Relaxed structures: Ia-3 Y2O3(110) on Fm-3m Cs2SnCl6(110)

2 cells of Y2O3(110) on 2 of Cs2SnCl6(110), with [001] along [001]; the film is strained by −2.8% and −2.8% in the plane and +2.7% along its normal. The learned potential PET-MAD placed the film on the substrate, for up to three pairs of terminations. DFT then relaxed up to 6 Å on each side of the interface, with the rest of the substrate held and the rest of the film rigid, and the same atoms of each slab alone.

The interface (60 Cl, 20 Cs, 120 O, 10 Sn and 80 Y atoms), relaxed in r2SCAN+rVV10:
290
Lattice="0 10.2876 0 -14.5488 0 0 0 0 51.2" pbc="T T F"
Cl -9.037 0.003 6.714
Cl -1.762 0.003 6.714
Cl -12.791 10.284 6.715
Cl -5.516 10.284 6.715
Cl -7.274 2.454 8.441
Cl 0.001 2.454 8.441
Cl -7.28 7.829 8.435
Cl -0.006 7.829 8.435
Sn -7.276 10.285 8.376
Sn -0.002 10.285 8.376
Cs -10.91 2.467 8.478
Cs -3.636 2.467 8.478
Cs -10.909 7.818 8.468
Cs -3.635 7.818 8.468
Cl -12.834 10.283 10.166
Cl -8.991 10.285 10.165
Cl -5.56 10.283 10.166
Cl -1.716 10.285 10.165
Cl -12.631 5.147 10.323
Cl -9.194 5.141 10.321
Cl -5.357 5.147 10.323
Cl -1.92 5.141 10.321
Cs -14.547 2.559 12.066
Cs -7.273 2.559 12.066
Cl -10.918 2.695 12.076
Cl -3.643 2.695 12.076
Sn -10.911 5.145 12.081
Sn -3.637 5.145 12.081
Cl -10.91 7.597 12.077
Cl -3.635 7.597 12.077
Cs -14.547 7.729 12.065
Cs -7.272 7.729 12.065
Cl -12.645 5.144 13.812
Cl -9.178 5.144 13.812
Cl -5.371 5.144 13.812
Cl -1.904 5.144 13.812
Cl -12.815 0 13.982
Cl -9.008 0 13.982
Cl -5.541 0 13.982
Cl -1.734 0 13.982
Sn -7.274 0 15.716
Sn 0 0 15.716
Cl -7.274 2.452 15.716
Cl 0 2.452 15.716
Cs -10.912 2.572 15.716
Cs -3.637 2.572 15.716
Cs -10.912 7.716 15.716
Cs -3.637 7.716 15.716
Cl -7.274 7.836 15.716
Cl 0 7.836 15.716
Cl -12.815 0 17.45
Cl -9.008 0 17.45
Cl -5.541 0 17.45
Cl -1.734 0 17.45
Cl -12.645 5.144 17.62
Cl -9.178 5.144 17.62
Cl -5.371 5.144 17.62
Cl -1.904 5.144 17.62
Cs -7.274 2.581 19.345
Cs -0.004 2.575 19.333
Cl -3.631 2.702 19.321
Cl -10.912 7.587 19.336
Cl -10.919 2.7 19.384
Sn -10.912 5.136 19.355
Sn -3.637 5.162 19.364
Cl -3.639 7.588 19.364
Cs -7.242 7.715 19.351
Cs -0.034 7.697 19.362
Cl -8.977 0.041 21.15
Cl -9.186 5.149 21.108
Cl -5.36 5.115 21.113
Cl -1.913 5.126 21.114
Cl -12.638 5.158 21.111
Cl -5.534 0.009 21.162
Cl -1.767 10.229 21.212
Cl -12.845 10.281 21.183
Cs -3.635 2.426 22.804
Cs -10.872 7.801 22.842
Cl -0.045 2.443 22.915
Cl -7.246 7.821 22.909
Sn -7.234 10.272 22.909
Sn -0.038 10.28 22.912
Cl -7.221 2.466 22.973
Cl -0.005 7.854 23.054
Cs -10.913 2.611 23.213
Cs -3.726 7.084 24.052
Cl -9.03 0.001 24.528
Cl -12.736 0.096 24.546
Cl -5.403 10.28 24.571
Cl -1.797 0.073 24.652
O -11.008 3.095 26.594
O -3.372 5.114 26.612
O -3.684 8.13 26.737
Y -5.103 3.799 26.83
O -7.082 7.428 26.82
O -14.422 2.329 26.857
Y -12.343 8.962 26.885
O -7.038 2.882 26.999
Y -1.706 3.55 26.999
Y -8.953 8.681 27.009
O -10.559 10.218 26.988
O -3.647 2.344 27.145
Y -9.015 3.655 27.085
O -10.885 7.43 27.064
O -14.27 8.041 27.101
Y -1.69 8.838 27.082
O -0.257 5.088 27.208
Y -5.626 9.066 27.243
Y -12.927 3.906 27.255
O -7.502 10.173 27.344
Y -3.719 6.477 28.406
O -1.67 0.07 28.547
Y -11.016 1.332 28.53
O -8.927 5.199 28.525
O -5.462 4.951 28.606
O -12.793 10.138 28.66
O -5.188 0.348 28.804
Y -7.149 1.381 28.792
O -12.477 5.489 28.795
Y -14.441 6.515 28.786
Y -7.144 6.521 28.829
Y -14.45 1.394 28.852
O -9.158 2.461 28.88
O -1.881 7.575 28.888
Y -3.339 1.418 29.15
O -12.675 2.726 29.128
O -1.583 2.91 29.105
Y -10.604 6.547 29.116
O -5.364 7.835 29.126
O -8.828 7.991 29.123
Y -8.753 3.963 30.537
Y -1.496 9.088 30.531
O -10.703 0.461 30.599
O -0.108 5.112 30.618
O -3.424 5.608 30.575
O -7.384 10.263 30.615
O -6.858 2.739 30.666
O -14.139 7.87 30.665
Y -12.63 4.271 30.773
Y -5.332 4.335 30.784
Y -5.355 9.399 30.764
Y -12.629 9.464 30.796
O -0.01 0.429 30.932
O -3.845 2.731 30.896
O -10.581 5.102 30.931
O -7.26 5.578 30.916
O -11.119 7.869 30.872
O -3.314 10.241 30.942
Y -1.93 3.983 31.04
Y -9.197 9.111 31.027
Y -7.372 1.428 32.422
O -12.575 2.719 32.366
Y -0.097 6.572 32.422
O -5.3 7.862 32.366
O -9.138 2.909 32.45
O -1.864 8.053 32.45
O -1.562 2.421 32.623
O -8.836 7.565 32.623
Y -10.803 1.391 32.688
Y -3.527 1.389 32.689
Y -10.802 6.533 32.689
Y -3.528 6.535 32.688
O -5.496 0.361 32.757
O -12.77 5.504 32.757
O -5.192 5.016 32.925
O -12.467 10.16 32.925
O -9.033 0.063 33.01
Y -14.233 1.354 32.955
O -1.759 5.207 33.01
Y -6.958 6.498 32.955
Y -12.413 3.966 34.341
Y -5.139 9.11 34.341
O -3.221 0.052 34.499
O -7.064 2.342 34.465
O -3.744 2.811 34.452
O -10.495 5.196 34.499
O -14.338 7.486 34.465
O -11.019 7.954 34.452
Y -8.985 3.597 34.608
Y -1.713 3.662 34.61
Y -1.711 8.741 34.608
Y -8.987 8.806 34.61
O -0.202 0.054 34.72
O -7.476 5.198 34.72
O -10.907 2.344 34.755
O -14.227 2.817 34.767
O -3.632 7.488 34.755
O -6.953 7.96 34.767
Y -5.557 3.965 34.878
Y -12.832 9.109 34.878
O -8.939 0.065 36.209
O -1.665 5.209 36.209
Y -3.732 1.348 36.264
O -12.774 5.016 36.295
Y -11.007 6.492 36.264
O -5.5 10.16 36.295
O -12.473 0.363 36.462
Y -14.44 1.394 36.531
Y -7.163 1.39 36.53
O -5.198 5.507 36.462
Y -14.438 6.534 36.53
Y -7.165 6.538 36.531
O -1.86 2.421 36.602
O -9.135 7.565 36.602
Y -10.595 1.432 36.796
O -8.829 2.909 36.766
Y -3.321 6.576 36.796
O -1.555 8.053 36.766
O -5.39 2.716 36.851
O -12.664 7.86 36.851
Y -1.498 3.963 38.183
Y -8.772 9.107 38.183
O -3.424 0.435 38.306
O -14.129 2.728 38.343
O -7.379 5.111 38.293
O -10.698 5.579 38.306
O -6.854 7.872 38.343
O -0.104 10.255 38.293
Y -5.343 4.265 38.45
Y -12.618 9.409 38.45
Y -12.62 4.328 38.453
Y -5.345 9.472 38.453
O -7.266 0.441 38.597
O -11.109 2.727 38.563
O -3.311 5.114 38.609
O -14.54 5.585 38.597
O -3.834 7.871 38.563
O -10.585 10.257 38.609
Y -9.193 3.958 38.72
Y -1.919 9.102 38.72
O -5.307 2.708 40.033
O -12.582 7.852 40.033
Y -0.102 1.437 40.114
O -1.858 2.917 40.137
Y -7.376 6.581 40.114
O -9.132 8.061 40.137
O -8.835 2.419 40.311
O -1.561 7.562 40.311
O -12.774 0.368 40.427
Y -10.807 1.406 40.365
Y -3.522 1.384 40.356
O -5.5 5.512 40.427
Y -10.796 6.528 40.356
Y -3.533 6.55 40.365
Y -6.947 1.349 40.608
O -12.462 5.007 40.629
Y -14.221 6.493 40.608
O -5.188 10.15 40.629
O -1.755 0.051 40.706
O -9.029 5.194 40.706
Y -5.134 4.004 42.025
Y -12.409 9.148 42.025
O -10.495 0.061 42.138
O -3.221 5.205 42.138
O -14.332 2.376 42.151
O -11.033 2.812 42.165
O -7.057 7.519 42.151
O -3.758 7.955 42.165
Y -1.697 3.636 42.309
Y -8.971 8.78 42.309
O -7.436 0.088 42.441
O -3.62 2.344 42.402
O -6.954 2.82 42.432
Y -9.009 3.656 42.367
O -0.161 5.232 42.441
O -10.895 7.488 42.402
O -14.228 7.964 42.432
Y -1.734 8.8 42.367
Y -12.792 4.014 42.722
Y -5.518 9.158 42.722
O -1.711 0.108 43.847
O -8.985 5.252 43.847
Y -11.076 1.378 43.9
O -5.527 5.04 43.902
Y -3.802 6.522 43.9
O -12.801 10.184 43.902
Y -14.411 1.416 44.115
Y -7.154 1.465 44.054
Y -14.429 6.609 44.054
Y -7.136 6.56 44.115
O -5.201 0.541 44.254
Y -3.231 1.456 44.312
O -9.119 2.173 44.279
O -12.475 5.685 44.254
Y -10.506 6.6 44.312
O -1.845 7.317 44.279
O -1.61 2.9 44.405
O -8.885 8.044 44.405
O -12.694 2.671 44.461
O -5.42 7.815 44.461

The strained slab of Ia-3 Y2O3(110) alone (120 O and 80 Y atoms), relaxed in r2SCAN+rVV10:
200
Lattice="0 10.2876 0 -14.5488 0 0 0 0 30.72" pbc="T T F"
O -11 3.016 6.529
O -3.726 8.16 6.529
O -14.424 2.279 6.573
Y -5.066 3.85 6.566
O -3.299 5.099 6.587
O -7.15 7.423 6.572
Y -12.341 8.995 6.566
O -10.573 10.244 6.588
O -7.011 2.919 6.73
O -14.286 8.063 6.729
Y -1.707 3.556 6.775
Y -9.015 3.652 6.818
Y -8.982 8.7 6.775
Y -1.74 8.796 6.817
O -3.659 2.338 6.883
O -10.934 7.483 6.883
Y -12.924 3.87 7.006
O -0.222 5.069 6.95
Y -5.65 9.014 7.006
O -7.497 10.213 6.95
Y -11.006 1.342 8.21
Y -3.731 6.486 8.208
O -1.682 0.049 8.265
O -8.956 5.192 8.265
O -5.497 4.964 8.362
O -12.772 10.108 8.363
O -5.198 0.323 8.535
Y -7.137 1.381 8.489
O -12.472 5.467 8.534
Y -14.411 6.525 8.488
Y -14.451 1.359 8.577
O -9.13 2.434 8.612
Y -7.176 6.503 8.576
O -1.855 7.577 8.611
Y -3.347 1.403 8.878
O -12.698 2.693 8.886
O -1.568 2.873 8.859
Y -10.621 6.547 8.878
O -5.423 7.837 8.885
O -8.843 8.016 8.859
O -10.705 0.462 10.329
Y -8.766 3.94 10.267
O -0.117 5.123 10.336
O -3.43 5.606 10.329
Y -1.491 9.084 10.267
O -7.392 10.267 10.336
O -6.858 2.725 10.392
O -14.133 7.869 10.392
Y -12.642 4.26 10.506
Y -5.345 4.324 10.521
Y -5.368 9.403 10.506
Y -12.62 9.467 10.522
O -3.847 2.725 10.626
O -11.121 7.869 10.626
O -0.008 0.417 10.662
O -10.591 5.089 10.677
O -7.282 5.561 10.661
O -3.316 10.232 10.677
Y -1.929 3.977 10.771
Y -9.203 9.12 10.771
O -12.577 2.714 12.101
O -5.303 7.858 12.101
Y -7.375 1.424 12.157
O -9.141 2.904 12.186
Y -0.1 6.567 12.157
O -1.867 8.048 12.186
Y -10.805 1.387 12.423
Y -3.53 1.385 12.424
O -1.564 2.417 12.358
Y -10.805 6.529 12.424
Y -3.531 6.531 12.423
O -8.839 7.561 12.358
O -5.499 0.356 12.492
O -12.773 5.5 12.492
O -9.036 0.059 12.745
Y -14.235 1.35 12.69
O -5.195 5.012 12.661
O -1.762 5.202 12.745
Y -6.961 6.494 12.69
O -12.469 10.156 12.661
Y -12.416 3.962 14.076
Y -5.141 9.106 14.076
O -3.223 0.047 14.234
O -7.067 2.338 14.2
O -3.747 2.806 14.187
O -10.498 5.191 14.234
O -14.341 7.481 14.2
O -11.021 7.95 14.187
Y -8.988 3.592 14.343
Y -1.716 3.658 14.345
Y -1.714 8.736 14.343
Y -8.99 8.802 14.345
O -0.205 0.05 14.456
O -10.91 2.34 14.49
O -14.23 2.812 14.503
O -7.479 5.193 14.456
O -3.635 7.484 14.49
O -6.956 7.956 14.503
Y -5.56 3.961 14.614
Y -12.834 9.105 14.614
O -8.942 0.061 15.944
O -1.667 5.205 15.944
Y -3.735 1.344 15.999
O -12.777 5.012 16.03
Y -11.009 6.488 15.999
O -5.502 10.155 16.03
O -12.475 0.359 16.197
O -5.201 5.503 16.197
Y -14.443 1.39 16.266
Y -7.166 1.386 16.265
O -1.863 2.417 16.337
Y -14.44 6.53 16.265
Y -7.168 6.534 16.266
O -9.137 7.56 16.337
Y -10.598 1.428 16.531
O -8.832 2.904 16.501
Y -3.324 6.572 16.531
O -1.557 8.048 16.501
O -5.393 2.712 16.586
O -12.667 7.856 16.586
Y -1.5 3.958 17.918
Y -8.775 9.102 17.918
O -3.426 0.431 18.041
O -7.381 5.107 18.028
O -10.701 5.575 18.041
O -0.107 10.251 18.028
O -14.131 2.724 18.078
O -6.857 7.868 18.078
Y -12.622 4.324 18.188
Y -5.346 4.261 18.185
Y -12.62 9.404 18.185
Y -5.348 9.467 18.188
O -7.269 0.437 18.332
O -11.112 2.723 18.298
O -3.313 5.109 18.344
O -14.543 5.58 18.332
O -3.837 7.866 18.298
O -10.588 10.253 18.344
Y -9.196 3.954 18.455
Y -1.921 9.097 18.455
Y -0.104 1.433 19.849
O -5.31 2.704 19.768
Y -7.379 6.577 19.849
O -12.584 7.848 19.768
O -1.861 2.913 19.872
O -9.135 8.057 19.872
O -8.838 2.414 20.047
O -1.563 7.558 20.047
Y -10.81 1.402 20.1
Y -3.524 1.38 20.091
Y -10.799 6.523 20.091
Y -3.535 6.545 20.1
O -12.777 0.364 20.162
O -5.502 5.508 20.162
Y -6.949 1.345 20.343
Y -14.224 6.489 20.343
O -1.757 0.046 20.441
O -12.465 5.003 20.364
O -9.032 5.19 20.441
O -5.191 10.146 20.364
Y -5.137 4 21.76
Y -12.411 9.143 21.76
O -10.498 0.057 21.873
O -14.334 2.371 21.886
O -11.035 2.807 21.9
O -3.223 5.201 21.873
O -7.06 7.515 21.886
O -3.761 7.951 21.9
Y -1.7 3.632 22.044
Y -8.974 8.776 22.044
O -3.623 2.34 22.138
Y -9.011 3.652 22.102
O -10.898 7.484 22.138
Y -1.737 8.796 22.102
O -7.438 0.084 22.176
O -6.957 2.815 22.167
O -0.164 5.228 22.176
O -14.231 7.959 22.167
Y -12.795 4.01 22.457
Y -5.521 9.154 22.457
O -1.713 0.104 23.582
Y -11.079 1.374 23.635
O -5.53 5.036 23.637
O -8.988 5.248 23.582
Y -3.804 6.518 23.635
O -12.804 10.18 23.637
Y -7.157 1.461 23.789
Y -14.431 6.604 23.789
Y -14.413 1.412 23.85
Y -7.139 6.555 23.85
O -5.204 0.537 23.99
Y -3.234 1.452 24.047
O -9.122 2.169 24.014
O -12.478 5.681 23.99
Y -10.508 6.595 24.047
O -1.847 7.312 24.014
O -1.613 2.896 24.14
O -8.887 8.04 24.14
O -12.697 2.667 24.196
O -5.423 7.811 24.196

The interface (60 Cl, 20 Cs, 120 O, 10 Sn and 80 Y atoms), relaxed in r2SCAN+rVV10:
290
Lattice="0 10.2876 0 -14.5488 0 0 0 0 51.2" pbc="T T F"
Cl -9.037 0.003 6.645
Cl -1.762 0.003 6.645
Cl -12.791 10.284 6.646
Cl -5.516 10.284 6.646
Sn -7.276 10.285 8.307
Sn -0.002 10.285 8.307
Cs -10.91 2.467 8.408
Cl -7.274 2.454 8.372
Cs -3.636 2.467 8.408
Cl 0.001 2.454 8.372
Cs -10.909 7.818 8.399
Cl -7.28 7.829 8.366
Cs -3.635 7.818 8.399
Cl -0.006 7.829 8.366
Cl -12.834 10.283 10.096
Cl -8.991 10.285 10.096
Cl -5.56 10.283 10.096
Cl -1.716 10.285 10.096
Cl -12.631 5.147 10.253
Cl -9.194 5.141 10.251
Cl -5.357 5.147 10.253
Cl -1.92 5.141 10.251
Cs -14.547 2.559 11.996
Cs -7.273 2.559 11.996
Cl -10.918 2.695 12.006
Cl -3.643 2.695 12.006
Sn -10.911 5.145 12.012
Sn -3.637 5.145 12.012
Cl -10.91 7.597 12.007
Cl -3.635 7.597 12.007
Cs -14.547 7.729 11.996
Cs -7.272 7.729 11.996
Cl -12.645 5.144 13.743
Cl -9.178 5.144 13.743
Cl -5.371 5.144 13.743
Cl -1.904 5.144 13.743
Cl -12.815 0 13.913
Cl -9.008 0 13.913
Cl -5.541 0 13.913
Cl -1.734 0 13.913
Sn -7.274 0 15.646
Sn 0 0 15.646
Cl -7.274 2.452 15.646
Cl 0 2.452 15.646
Cs -10.912 2.572 15.646
Cs -3.637 2.572 15.646
Cs -10.912 7.716 15.646
Cs -3.637 7.716 15.646
Cl -7.274 7.836 15.646
Cl 0 7.836 15.646
Cl -12.815 0 17.38
Cl -9.008 0 17.38
Cl -5.541 0 17.38
Cl -1.734 0 17.38
Cl -12.645 5.144 17.55
Cl -9.178 5.144 17.55
Cl -5.371 5.144 17.55
Cl -1.904 5.144 17.55
Cs -0.035 2.612 19.232
Cl -3.648 7.579 19.248
Cs -14.538 7.688 19.233
Cs -7.24 2.571 19.305
Cl -10.906 2.708 19.259
Cl -3.642 2.692 19.288
Sn -3.641 5.117 19.293
Sn -10.908 5.165 19.289
Cl -10.907 7.593 19.316
Cs -7.287 7.712 19.276
Cl -12.846 0.028 21.01
Cl -1.777 0.001 20.999
Cl -12.632 5.138 21.048
Cl -1.916 5.16 21.04
Cl -9.185 5.134 21.053
Cl -5.366 5.151 21.051
Cl -5.531 0.003 21.188
Cl -8.985 10.281 21.172
Sn -0.057 0.036 22.698
Cs -10.899 2.498 22.715
Cs -3.625 7.809 22.692
Cl -0.068 2.463 22.809
Cl -0.008 7.878 22.815
Cl -7.31 7.8 22.895
Sn -7.254 10.251 22.905
Cl -7.243 2.4 23.021
Cs -10.979 7.521 23.616
Cs -3.719 2.994 24.16
Cl -12.746 0.058 24.35
Cl -1.84 10.248 24.412
Cl -9.134 10.242 24.533
Cl -5.485 10.083 24.615
O -10.906 7.074 26.749
O -3.66 1.958 26.796
O -3.843 4.983 26.806
O -0.233 2.191 26.949
O -7.492 7.3 26.926
Y -13.139 0.748 27.018
Y -5.836 5.913 26.987
O -14.491 6.584 27.012
O -7.222 1.496 27.146
Y -1.922 0.662 27.202
Y -9.193 5.804 27.235
Y -1.919 5.944 27.246
O -11.172 10.123 27.205
Y -9.18 0.735 27.256
Y -5.286 0.631 27.409
O -10.833 4.304 27.386
Y -12.549 5.796 27.432
O -3.537 9.461 27.45
O -7.322 4.542 27.479
O -0.092 9.704 27.573
Y -3.554 3.29 28.564
Y -10.819 8.437 28.598
O -1.678 4.539 28.838
O -12.757 1.672 28.939
O -9.403 2.107 28.895
O -5.43 6.747 28.898
O -2.116 7.256 28.894
O -8.898 9.641 28.885
Y -7.335 2.921 28.958
Y -0.124 2.934 29.015
Y -7.377 8.052 29.014
Y -0.057 8.08 28.986
O -12.575 7.229 29.134
O -2.059 1.698 29.178
O -5.288 2.093 29.153
O -13.139 4.503 29.18
O -9.301 6.785 29.165
O -5.856 9.618 29.182
Y -11.228 3.271 29.295
Y -3.944 8.43 29.314
O -7.32 4.484 30.617
O -0.05 9.621 30.624
Y -9.405 0.631 30.701
O -3.887 4.293 30.671
Y -2.132 5.772 30.704
O -11.165 9.429 30.679
Y -5.537 0.697 30.949
O -10.847 4.793 30.884
O -3.574 9.938 30.895
Y -12.831 0.673 30.953
O -7.512 1.701 31.004
Y -12.808 5.833 30.958
Y -5.552 5.802 30.961
O -0.236 6.841 31.005
Y -1.702 0.728 31.202
O -14.503 2.202 31.183
Y -8.971 5.859 31.21
O -7.215 7.341 31.173
O -11.047 1.991 31.284
O -3.768 7.131 31.284
Y -7.158 3.248 32.595
Y -14.432 8.392 32.595
O -13.039 4.397 32.706
O -1.809 4.865 32.718
O -5.764 9.541 32.706
O -9.084 10.009 32.718
O -5.24 2.014 32.755
O -12.514 7.158 32.755
Y -11.003 3.551 32.862
Y -3.731 3.614 32.865
Y -3.729 8.694 32.862
Y -11.005 8.758 32.865
O -2.22 2.013 32.975
O -8.971 4.399 33.022
O -5.652 4.87 33.009
O -9.495 7.156 32.975
O -1.696 9.543 33.022
O -12.926 10.014 33.009
Y -0.304 3.244 33.133
Y -7.579 8.387 33.133
Y -5.758 0.714 34.518
O -10.96 2.004 34.462
O -7.524 2.195 34.547
Y -13.032 5.857 34.518
O -3.686 7.148 34.462
O -0.25 7.338 34.547
O -14.496 1.707 34.719
O -7.222 6.851 34.719
Y -9.188 0.677 34.785
Y -1.913 0.675 34.785
Y -9.187 5.819 34.785
Y -1.914 5.821 34.785
O -11.156 4.79 34.853
O -3.882 9.934 34.853
O -3.578 4.302 35.022
O -10.852 9.446 35.022
Y -12.618 0.64 35.051
O -0.145 4.492 35.106
Y -5.344 5.784 35.051
O -7.419 9.636 35.106
Y -10.799 3.252 36.437
Y -3.524 8.396 36.437
O -2.13 2.096 36.549
O -9.404 7.24 36.549
O -5.45 1.628 36.561
O -8.881 4.481 36.595
O -12.724 6.771 36.561
O -1.606 9.625 36.595
Y -7.371 2.882 36.705
Y -0.099 2.948 36.707
Y -0.096 8.026 36.705
Y -7.373 8.092 36.707
O -5.862 4.483 36.817
O -13.137 9.627 36.817
O -9.293 1.63 36.851
O -12.613 2.102 36.864
O -2.018 6.774 36.851
O -5.339 7.246 36.864
Y -3.943 3.251 36.975
Y -11.217 8.395 36.975
O -0.05 4.495 38.305
O -7.325 9.639 38.305
Y -2.118 0.634 38.36
O -11.16 4.302 38.392
Y -9.392 5.778 38.36
O -3.885 9.445 38.392
Y -12.825 0.68 38.627
Y -5.549 0.676 38.627
O -3.584 4.793 38.558
Y -12.823 5.82 38.627
Y -5.551 5.824 38.627
O -10.858 9.936 38.558
O -0.246 1.707 38.698
O -7.52 6.851 38.698
Y -8.981 0.718 38.892
O -3.776 2.002 38.947
O -7.215 2.195 38.862
Y -1.706 5.862 38.892
O -11.05 7.146 38.947
O -14.489 7.338 38.862
Y -14.43 3.268 40.282
Y -7.156 8.411 40.282
O -12.509 2.017 40.423
O -5.763 4.38 40.37
O -9.075 4.849 40.388
O -5.234 7.16 40.423
O -13.037 9.524 40.37
O -1.8 9.993 40.388
Y -3.715 3.545 40.548
Y -11.009 3.615 40.532
Y -10.989 8.689 40.548
Y -3.734 8.759 40.532
O -9.496 2.014 40.66
O -1.694 4.413 40.712
O -12.924 4.898 40.722
O -2.222 7.157 40.66
O -8.969 9.556 40.712
O -5.65 10.041 40.722
Y -7.585 3.231 40.784
Y -0.311 8.374 40.784
Y -13.006 0.7 42.177
O -3.665 1.982 42.17
O -0.236 2.171 42.197
Y -5.731 5.843 42.177
O -10.939 7.126 42.17
O -7.51 7.315 42.197
O -7.227 1.723 42.437
O -14.501 6.867 42.437
Y -1.906 0.653 42.481
O -3.883 4.755 42.521
Y -9.181 5.797 42.481
O -11.158 9.899 42.521
Y -9.213 0.665 42.565
Y -1.939 5.809 42.565
O -10.857 4.248 42.695
O -3.582 9.392 42.695
Y -5.356 0.629 42.85
O -7.396 4.488 42.781
Y -12.63 5.773 42.85
O -0.122 9.632 42.781
Y -3.437 3.156 44.058
O -1.589 4.361 44.107
Y -10.711 8.3 44.058
O -8.863 9.505 44.107
O -12.701 1.617 44.171
Y -7.345 2.95 44.236
O -5.427 6.761 44.171
Y -0.071 8.094 44.236
O -9.344 2.198 44.325
Y -0.1 2.848 44.285
O -2.07 7.342 44.325
Y -7.374 7.992 44.285
O -1.931 1.567 44.48
O -5.365 2.304 44.528
Y -11.294 3.131 44.498
O -13.051 4.39 44.476
O -9.206 6.711 44.48
O -12.639 7.448 44.528
Y -4.019 8.275 44.498
O -5.777 9.534 44.476

The strained slab of Ia-3 Y2O3(110) alone (120 O and 80 Y atoms), relaxed in r2SCAN+rVV10:
200
Lattice="0 10.2876 0 -14.5488 0 0 0 0 30.72" pbc="T T F"
O -3.651 1.953 6.519
O -10.926 7.097 6.52
O -0.205 2.179 6.584
O -7.479 7.322 6.584
Y -13.12 0.745 6.682
O -7.23 1.45 6.712
O -3.881 4.98 6.741
Y -5.846 5.889 6.682
O -14.504 6.595 6.712
O -11.156 10.123 6.742
Y -9.197 0.748 6.935
Y -1.941 0.697 6.879
Y -9.215 5.841 6.879
Y -1.922 5.891 6.935
Y -5.274 0.665 7.095
O -10.824 4.324 7.086
Y -12.548 5.809 7.095
O -3.549 9.467 7.086
O -7.361 4.545 7.157
O -0.086 9.689 7.157
Y -3.56 3.298 8.264
Y -10.834 8.442 8.264
O -1.646 4.517 8.546
O -8.92 9.661 8.546
O -12.744 1.633 8.585
O -9.404 2.101 8.553
Y -7.348 2.937 8.628
O -5.469 6.776 8.585
O -2.129 7.245 8.553
Y -0.074 8.081 8.628
Y -0.11 2.921 8.681
Y -7.384 8.065 8.681
O -2.025 1.666 8.839
O -5.32 2.097 8.819
O -13.134 4.491 8.849
O -9.299 6.81 8.839
O -12.595 7.241 8.819
O -5.86 9.634 8.849
Y -11.227 3.286 8.967
Y -3.953 8.429 8.967
O -7.327 4.482 10.279
O -0.052 9.626 10.279
Y -9.411 0.633 10.379
O -3.895 4.295 10.357
Y -2.137 5.777 10.379
O -11.169 9.439 10.357
Y -12.833 0.669 10.631
Y -5.546 0.695 10.624
O -10.853 4.799 10.556
Y -12.821 5.838 10.624
Y -5.559 5.813 10.631
O -3.578 9.943 10.556
O -7.521 1.706 10.672
O -0.247 6.849 10.672
O -14.498 2.204 10.847
O -7.223 7.347 10.847
Y -1.703 0.724 10.874
O -11.05 1.996 10.947
Y -8.978 5.868 10.874
O -3.776 7.14 10.947
Y -7.163 3.25 12.265
Y -14.437 8.394 12.265
O -5.245 2.016 12.425
O -13.044 4.399 12.376
O -1.814 4.867 12.389
O -12.519 7.159 12.425
O -5.77 9.543 12.376
O -9.089 10.01 12.389
Y -11.009 3.552 12.532
Y -3.736 3.615 12.535
Y -3.734 8.696 12.532
Y -11.011 8.759 12.535
O -2.225 2.014 12.645
O -9.5 7.158 12.645
O -8.976 4.401 12.692
O -5.657 4.872 12.679
O -1.702 9.545 12.692
O -12.931 10.016 12.679
Y -0.309 3.245 12.802
Y -7.584 8.389 12.802
O -10.966 2.006 14.132
O -3.691 7.15 14.132
Y -5.763 0.715 14.188
O -7.529 2.196 14.217
Y -13.037 5.859 14.188
O -0.255 7.34 14.217
O -14.501 1.708 14.389
O -7.227 6.852 14.389
Y -9.193 0.679 14.454
Y -1.918 0.676 14.455
O -11.161 4.792 14.523
Y -9.193 5.82 14.455
Y -1.919 5.822 14.454
O -3.887 9.935 14.523
Y -12.623 0.641 14.721
O -3.583 4.303 14.692
Y -5.349 5.785 14.721
O -10.857 9.447 14.692
O -0.15 4.494 14.776
O -7.424 9.638 14.776
Y -10.804 3.253 16.107
Y -3.53 8.397 16.107
O -5.455 1.629 16.231
O -2.135 2.098 16.218
O -12.729 6.773 16.231
O -9.41 7.242 16.218
O -8.886 4.483 16.265
O -1.612 9.627 16.265
Y -7.376 2.884 16.375
Y -0.104 2.95 16.377
Y -0.102 8.028 16.375
Y -7.378 8.093 16.377
O -9.298 1.631 16.521
O -12.618 2.104 16.534
O -5.867 4.485 16.487
O -2.023 6.775 16.521
O -5.344 7.248 16.534
O -13.142 9.629 16.487
Y -3.948 3.253 16.645
Y -11.222 8.396 16.645
Y -2.123 0.636 18.03
O -0.056 4.496 17.975
Y -9.398 5.779 18.03
O -7.33 9.64 17.975
O -11.165 4.303 18.062
O -3.89 9.447 18.062
O -3.589 4.794 18.228
O -10.863 9.938 18.228
Y -12.831 0.682 18.297
Y -5.554 0.678 18.297
Y -12.829 5.821 18.297
Y -5.556 5.825 18.297
O -0.251 1.708 18.368
O -7.525 6.852 18.368
O -7.22 2.196 18.532
O -14.494 7.34 18.532
Y -8.986 0.719 18.562
O -3.781 2.004 18.617
Y -1.712 5.863 18.562
O -11.055 7.147 18.617
Y -14.435 3.269 19.952
O -5.768 4.382 20.04
Y -7.161 8.413 19.952
O -13.042 9.526 20.04
O -12.514 2.018 20.093
O -9.08 4.851 20.058
O -5.24 7.162 20.093
O -1.805 9.995 20.058
Y -3.72 3.547 20.218
Y -11.014 3.617 20.202
Y -10.994 8.69 20.218
Y -3.74 8.76 20.202
O -9.501 2.015 20.33
O -2.227 7.159 20.33
O -1.7 4.414 20.382
O -12.929 4.899 20.392
O -8.974 9.558 20.382
O -5.655 10.043 20.392
Y -7.59 3.232 20.454
Y -0.316 8.376 20.454
Y -13.011 0.701 21.847
O -3.67 1.984 21.84
Y -5.736 5.845 21.847
O -10.944 7.128 21.84
O -0.241 2.173 21.867
O -7.516 7.317 21.867
O -7.232 1.725 22.106
O -14.507 6.869 22.106
Y -9.218 0.667 22.235
Y -1.912 0.654 22.151
O -3.889 4.757 22.191
Y -9.186 5.798 22.151
Y -1.944 5.811 22.235
O -11.163 9.901 22.191
O -10.862 4.25 22.365
O -3.588 9.393 22.365
Y -5.361 0.63 22.52
O -7.402 4.49 22.451
Y -12.635 5.774 22.52
O -0.127 9.633 22.451
Y -3.442 3.158 23.728
Y -10.716 8.302 23.728
O -12.707 1.619 23.841
O -1.594 4.362 23.777
O -5.432 6.763 23.841
O -8.868 9.506 23.777
Y -7.35 2.952 23.906
Y -0.076 8.096 23.906
O -9.349 2.2 23.995
Y -0.105 2.85 23.955
O -2.075 7.343 23.995
Y -7.38 7.994 23.955
O -1.936 1.569 24.15
O -13.056 4.392 24.146
O -9.211 6.713 24.15
O -5.782 9.536 24.146
O -5.37 2.306 24.198
Y -11.299 3.132 24.168
O -12.644 7.45 24.198
Y -4.024 8.276 24.168
